Relaxed structures from a DFT study of PF3 adsorbed on Mo(110) precovered with 4.6 N per nm²

They can include metastable forms and reference structures, such as a clean host or a free molecule. Learned potentials proposed many of the starting structures, and made any amorphous part.

A slab (Mo100N8), relaxed in rev-vdW-DF2 with the first 50 atoms held:
108
Lattice="13.6343 0 0 -4.5448 12.8545 0 0 0 22.5" pbc="T T F"
Mo 0 0 6
Mo 2.727 0 6
Mo 5.454 0 6
Mo 8.181 0 6
Mo 10.907 0 6
Mo -0.909 2.571 6
Mo 1.818 2.571 6
Mo 4.545 2.571 6
Mo 7.272 2.571 6
Mo 9.998 2.571 6
Mo -1.818 5.142 6
Mo 0.909 5.142 6
Mo 3.636 5.142 6
Mo 6.363 5.142 6
Mo 9.089 5.142 6
Mo -2.727 7.713 6
Mo 0 7.713 6
Mo 2.727 7.713 6
Mo 5.454 7.713 6
Mo 8.181 7.713 6
Mo -3.636 10.284 6
Mo -0.909 10.284 6
Mo 1.818 10.284 6
Mo 4.545 10.284 6
Mo 7.272 10.284 6
Mo 0.909 1.286 8.226
Mo 3.636 1.286 8.226
Mo 6.363 1.286 8.226
Mo 9.089 1.286 8.226
Mo 11.816 1.286 8.226
Mo 0 3.856 8.226
Mo 2.727 3.856 8.226
Mo 5.454 3.856 8.226
Mo 8.181 3.856 8.226
Mo 10.907 3.856 8.226
Mo -0.909 6.427 8.226
Mo 1.818 6.427 8.226
Mo 4.545 6.427 8.226
Mo 7.272 6.427 8.226
Mo 9.999 6.427 8.226
Mo -1.818 8.998 8.226
Mo 0.909 8.998 8.226
Mo 3.636 8.998 8.226
Mo 6.363 8.998 8.226
Mo 9.089 8.998 8.226
Mo -2.727 11.569 8.226
Mo 0 11.569 8.226
Mo 2.727 11.569 8.226
Mo 5.454 11.569 8.226
Mo 8.181 11.569 8.226
Mo -0.002 0.029 10.427
Mo 2.725 0.001 10.447
Mo -0.909 2.571 10.407
Mo 1.789 2.563 10.427
Mo 7.265 2.572 10.44
Mo 3.614 5.119 10.449
Mo 9.067 5.158 10.389
Mo 5.432 7.728 10.391
Mo 10.904 7.718 10.44
Mo -0.876 10.286 10.408
Mo 7.285 10.312 10.449
Mo 0.918 12.823 10.408
Mo 8.192 0.016 10.464
Mo 10.909 0.015 10.458
Mo 4.536 2.556 10.485
Mo 9.992 2.589 10.498
Mo 0.895 5.136 10.458
Mo 11.798 5.142 10.498
Mo 6.343 5.151 10.51
Mo -0.012 7.697 10.464
Mo 2.755 7.702 10.472
Mo 8.165 7.728 10.51
Mo -3.625 10.296 10.485
Mo 1.853 10.258 10.454
Mo 4.564 10.26 10.472
Mo 6.211 1.059 12.643
Mo 3.587 1.243 12.592
Mo 0.894 1.296 12.572
Mo 11.79 1.287 12.642
Mo -0.01 3.881 12.643
Mo 10.91 3.855 12.572
Mo 8.262 3.998 12.624
Mo 9.893 6.304 12.624
Mo 1.729 6.433 12.632
Mo 7.156 6.509 12.585
Mo -1.655 9.216 12.643
Mo -2.704 11.629 12.592
Mo -0.075 11.621 12.573
Mo 5.418 11.651 12.632
Mo 2.754 3.739 12.655
Mo 4.411 6.151 12.72
Mo 0.988 9 12.652
Mo 6.578 9.217 12.72
Mo 2.751 11.494 12.652
Mo 8.301 11.583 12.655
Mo 8.863 1.398 12.791
Mo 5.66 3.619 12.786
Mo -1.091 6.603 12.792
Mo 3.821 8.867 12.754
Mo 9.382 8.882 12.787
N 5.406 7.746 13.38
N 7.286 2.507 13.558
N -2.662 7.72 13.56
N 10.339 0.413 13.683
N 0.33 5.54 13.683
N 2.375 9.889 13.716
N 4.184 4.498 13.754
N 8.062 9.981 13.755
